Relaxed surfaces of MnTeNi4As4Re2O26 (P3)

Miller indices refer to the conventional cell with roughly a = 4.9 Å, c = 20.6 Å. A slab's termination, or an adsorbate's site, needn't be the most stable one. Unless it was free, the lattice is the bulk crystal's, which may come from another functional.

A (0001) slab (4 As, 1 Mn, 4 Ni, 26 O, 2 Re and 1 Te atoms, net moment 3 μB), relaxed in r2SCAN+rVV10+U with the first 26 atoms held:
38
Lattice="4.8531 0 0 -2.4265 4.2029 0 0 0 34.8862" pbc="T T F"
O 0.889 1.543 12.015
O -1.535 2.661 12.015
O 0.645 4.201 12.015
As 2.427 1.401 13.013
As 0 2.802 13.027
O 1.758 0.001 14.016
O 3.973 1.522 14.016
O 1.548 2.68 14.016
Ni 0 0 15.193
O 3.143 0.022 16.388
O 0.874 1.469 16.388
O 3.262 2.711 16.388
Mn 2.427 1.401 17.443
Te 0 2.802 17.444
O 1.709 0.023 18.499
O 3.978 1.469 18.499
O 1.592 2.711 18.499
Ni 0 0 19.694
O 0.876 1.524 20.871
O -1.545 2.682 20.871
O 0.669 4.199 20.871
As 2.427 1.401 21.855
As 0 2.802 21.879
O 1.781 0.003 22.871
O 3.96 1.541 22.871
O 1.539 2.659 22.871
O 0 2.802 7.278
Re 0 2.802 8.971
O -0.747 1.353 9.576
O 1.628 2.879 9.576
O -0.881 4.174 9.576
Ni 0 0 10.875
Ni 0 0 24.012
O 3.308 0.029 25.31
O 0.798 1.324 25.31
O 3.174 2.85 25.31
Re 2.427 1.401 25.916
O 2.427 1.401 27.608

A (0001) slab (8 As, 2 Mn, 8 Ni, 52 O, 4 Re and 2 Te atoms, net moment 6 μB), relaxed in r2SCAN+rVV10+U with the first 40 atoms held:
76
Lattice="4.8531 0 0 -2.4265 4.2029 0 0 0 55.4383" pbc="T T F"
Mn 2.427 1.401 17.443
Te 0 2.802 17.444
O 1.709 0.023 18.499
O 3.978 1.469 18.499
O 1.592 2.711 18.499
Ni 0 0 19.694
O 0.876 1.524 20.871
O -1.545 2.682 20.871
O 0.669 4.199 20.871
As 2.427 1.401 21.855
As 0 2.802 21.879
O 1.781 0.003 22.871
O 3.96 1.541 22.871
O 1.539 2.659 22.871
Ni 0 0 24.008
O 3.312 0.042 25.307
O 0.807 1.314 25.307
O 3.161 2.847 25.307
Re 2.427 1.401 25.925
O 2.427 1.401 27.626
O 0 2.802 27.812
Re 0 2.802 29.513
O -0.734 1.356 30.132
O 1.62 2.889 30.132
O -0.885 4.161 30.132
Ni 0 0 31.43
O 0.889 1.543 32.567
O -1.535 2.661 32.567
O 0.645 4.201 32.567
As 2.427 1.401 33.565
As 0 2.802 33.579
O 1.758 0.001 34.568
O 3.973 1.522 34.568
O 1.548 2.68 34.568
Ni 0 0 35.745
O 3.143 0.022 36.94
O 0.874 1.469 36.94
O 3.262 2.711 36.94
Mn 2.427 1.401 37.995
Te 0 2.802 37.996
O 0 2.802 7.278
Re 0 2.802 8.971
O -0.747 1.353 9.576
O 1.628 2.879 9.576
O -0.881 4.174 9.576
Ni 0 0 10.875
O 0.889 1.543 12.015
O -1.535 2.661 12.015
O 0.645 4.201 12.015
As 2.427 1.401 13.013
As 0 2.802 13.027
O 1.758 0.001 14.016
O 3.973 1.522 14.016
O 1.548 2.68 14.016
Ni 0 0 15.193
O 3.143 0.022 16.388
O 0.874 1.469 16.388
O 3.262 2.711 16.388
O 1.709 0.023 39.051
O 3.978 1.469 39.051
O 1.592 2.711 39.051
Ni 0 0 40.246
O 0.876 1.524 41.423
O -1.545 2.682 41.423
O 0.669 4.199 41.423
As 2.427 1.401 42.407
As 0 2.802 42.431
O 1.781 0.003 43.424
O 3.96 1.541 43.424
O 1.539 2.659 43.424
Ni 0 0 44.564
O 3.308 0.029 45.862
O 0.798 1.324 45.862
O 3.174 2.85 45.862
Re 2.427 1.401 46.468
O 2.427 1.401 48.161
